Relaxed structures: In0.8125Ga0.1875As/In0.4375Ga0.5625As on InP(001)

Each layer is strained to the substrate's lattice, and an alloy is one quasirandom cell.

A superlattice of the two layers (As48Ga19In29), relaxed in r2SCAN:
96
Lattice="8.3226 0 0 0 8.3226 0 0 0 35.7905" pbc="T T T"
Ga 4.203 4.205 0.802
In 8.287 4.202 0.756
In 4.195 8.287 0.819
In 8.272 8.279 0.801
As 2.17 4.167 2.18
As 2.077 0.001 2.317
As 6.158 4.273 2.313
As 6.226 8.202 2.45
In 2.118 2.126 3.822
In 6.21 2.115 3.831
In 2.106 6.201 3.83
Ga 6.2 6.195 3.867
As 0.006 2.086 5.343
As 8.228 6.221 5.266
As 4.24 6.143 5.378
As 4.161 2.178 5.453
Ga 4.176 4.175 6.88
In 8.311 4.174 6.885
In 4.173 8.304 6.888
In 8.306 8.296 6.883
As 2.181 4.174 8.332
As 6.143 4.161 8.354
As 6.232 0 8.477
As 2.087 8.316 8.455
In 2.119 2.125 9.989
In 6.208 2.124 9.993
In 2.118 6.203 9.985
In 6.205 6.2 9.989
As 8.316 2.099 11.53
As 0 6.221 11.508
As 4.173 2.186 11.636
As 4.161 6.142 11.616
Ga 4.175 4.178 13.094
In 8.304 4.174 13.119
In 4.175 8.313 13.079
In 8.297 8.308 13.085
As 2.195 4.16 14.541
As 2.088 0.008 14.617
As 6.123 4.242 14.616
As 6.221 8.233 14.693
In 2.139 6.227 16.145
Ga 6.177 6.221 16.111
In 2.154 2.103 16.159
In 6.181 2.094 16.152
As 8.206 6.216 17.488
As 0.004 2.096 17.623
As 4.276 6.251 17.705
As 4.171 2.069 17.84
Ga 4.203 4.198 19.125
In 8.283 4.2 19.136
In 8.284 8.276 19.099
Ga 4.205 8.283 19.168
As 2.189 4.269 20.526
As 6.132 4.163 20.645
As 2.163 8.213 20.551
As 6.165 -0.001 20.669
In 2.127 2.096 22.005
Ga 6.187 2.099 22.029
Ga 2.135 6.225 21.998
Ga 6.195 6.226 22.016
As 0.004 6.158 23.309
As 8.218 2.176 23.413
As 4.164 6.243 23.439
As 4.261 2.077 23.545
Ga 4.188 4.195 24.846
Ga 8.283 4.203 24.822
In 8.289 8.294 24.847
Ga 4.198 8.287 24.855
As 2.083 4.164 26.149
As 2.191 0.004 26.239
As 6.225 4.268 26.263
As 6.133 8.222 26.352
In 2.149 2.107 27.78
In 6.188 2.105 27.785
In 2.137 6.221 27.775
Ga 6.186 6.225 27.776
As 8.218 6.248 29.139
As 0.009 2.072 29.258
As 4.268 6.22 29.343
As 4.168 2.095 29.462
In 8.288 4.198 30.748
Ga 4.201 4.193 30.789
Ga 4.199 8.285 30.768
In 8.288 8.283 30.778
As 2.17 4.265 32.171
As 2.193 8.217 32.193
As 6.129 0 32.301
As 6.157 4.161 32.28
Ga 2.14 6.228 33.636
In 2.131 2.092 33.655
Ga 6.181 2.095 33.663
Ga 6.19 6.228 33.65
As 0.003 6.256 34.921
As 8.21 2.063 35.038
As 4.165 6.154 35.079
As 4.267 2.177 35.194
